Relaxed structures: Pnma Ni2Si(100) on I-42d CuGaSe2(101)

4 cells of Ni2Si(100) on 3 of CuGaSe2(101), with [001] along [11-1]; the film is strained by +3.4% and −2.9% in the plane and +0.2% along its normal. The learned potential PET-MAD placed the film on the substrate, for up to three pairs of terminations. DFT then relaxed up to 6 Å on each side of the interface, with the rest of the substrate held and the rest of the film rigid, and the same atoms of each slab alone.

The strained slab of Pnma Ni2Si(100) alone (80 Ni and 40 Si atoms), relaxed in r2SCAN+rVV10:
120
Lattice="-2.7971 6.1885 0 -13.9858 -6.1885 0 0 0 25.6" pbc="T T F"
Ni -12.088 -1.39 7.031
Ni -8.591 0.158 7.031
Ni -5.095 1.705 7.031
Ni -1.597 3.252 7.031
Si -13.344 -3.26 7.644
Si -9.849 -1.711 7.643
Si -6.352 -0.165 7.644
Si -2.855 1.383 7.644
Ni -11.103 -3.588 7.739
Ni -7.607 -2.041 7.739
Ni -4.11 -0.494 7.739
Si -12.966 0.565 7.706
Ni -0.614 1.053 7.739
Si -9.469 2.112 7.705
Si -5.973 3.66 7.705
Si -2.475 5.207 7.706
Ni -14.242 -1.262 8.314
Ni -10.747 0.287 8.312
Ni -7.25 1.834 8.312
Ni -3.754 3.382 8.311
Ni -12.437 -5.293 8.877
Ni -8.941 -3.745 8.877
Ni -5.444 -2.198 8.877
Ni -1.948 -0.651 8.877
Ni -11.866 -1.89 9.346
Ni -8.37 -0.344 9.346
Ni -4.875 1.203 9.346
Ni -1.381 2.749 9.346
Ni -12.854 0.294 9.992
Ni -9.357 1.841 9.991
Ni -5.861 3.388 9.99
Ni -2.364 4.935 9.991
Si -10.986 -3.854 10.11
Si -7.489 -2.308 10.11
Si -3.993 -0.761 10.11
Si -0.496 0.787 10.11
Si -14.108 -1.581 10.534
Si -10.611 -0.035 10.531
Si -7.115 1.512 10.532
Si -3.619 3.059 10.531
Ni -13.19 -3.611 10.744
Ni -9.692 -2.064 10.745
Ni -6.196 -0.518 10.745
Ni -2.7 1.029 10.746
Ni -14.992 0.393 11.385
Ni -11.495 1.939 11.384
Ni -7.999 3.486 11.384
Ni -4.502 5.033 11.384
Ni -12.089 -1.411 11.745
Ni -8.593 0.136 11.745
Ni -5.096 1.683 11.745
Ni -1.6 3.23 11.745
Ni -11.09 -3.61 12.448
Ni -7.593 -2.063 12.448
Ni -4.097 -0.516 12.448
Ni -0.6 1.031 12.448
Si -12.963 0.535 12.621
Si -9.466 2.082 12.621
Si -5.97 3.629 12.621
Si -2.473 5.176 12.621
Si -13.312 -3.334 13.001
Si -9.815 -1.787 13.001
Si -6.319 -0.24 13.001
Si -2.822 1.307 13.001
Ni -14.236 -1.29 13.17
Ni -10.739 0.257 13.17
Ni -7.243 1.804 13.17
Ni -3.747 3.351 13.17
Ni -12.42 -5.327 13.822
Ni -8.923 -3.78 13.822
Ni -5.427 -2.233 13.822
Ni -1.931 -0.686 13.822
Ni -11.88 -1.854 14.168
Ni -8.383 -0.307 14.168
Ni -4.887 1.24 14.168
Ni -1.39 2.787 14.168
Si -10.987 -3.855 14.946
Si -7.49 -2.308 14.946
Si -3.994 -0.761 14.946
Ni -12.859 0.286 14.904
Si -0.497 0.786 14.946
Ni -9.363 1.834 14.904
Ni -5.866 3.381 14.904
Ni -2.37 4.928 14.904
Ni -13.209 -3.567 15.514
Ni -9.712 -2.02 15.514
Si -14.143 -1.525 15.484
Ni -6.216 -0.473 15.514
Si -10.647 0.022 15.484
Ni -2.719 1.074 15.514
Si -7.15 1.569 15.484
Si -3.654 3.116 15.484
Ni -15.036 0.469 16.22
Ni -11.54 2.016 16.22
Ni -8.043 3.563 16.22
Ni -4.547 5.11 16.22
Ni -12.086 -1.439 16.676
Ni -8.59 0.108 16.676
Ni -5.093 1.655 16.676
Ni -1.597 3.202 16.676
Ni -11.097 -3.596 17.202
Ni -7.601 -2.049 17.202
Ni -4.104 -0.502 17.202
Ni -0.608 1.046 17.202
Si -13.331 -3.292 17.805
Si -9.835 -1.745 17.805
Ni -14.26 -1.262 17.837
Si -6.338 -0.198 17.805
Ni -10.764 0.285 17.837
Si -12.999 0.602 17.828
Si -2.842 1.349 17.805
Ni -7.268 1.832 17.837
Si -9.503 2.149 17.828
Ni -3.771 3.379 17.837
Si -6.006 3.696 17.828
Si -2.51 5.243 17.828
Ni -12.447 -5.257 18.511
Ni -8.95 -3.71 18.511
Ni -5.454 -2.163 18.511
Ni -1.958 -0.615 18.511
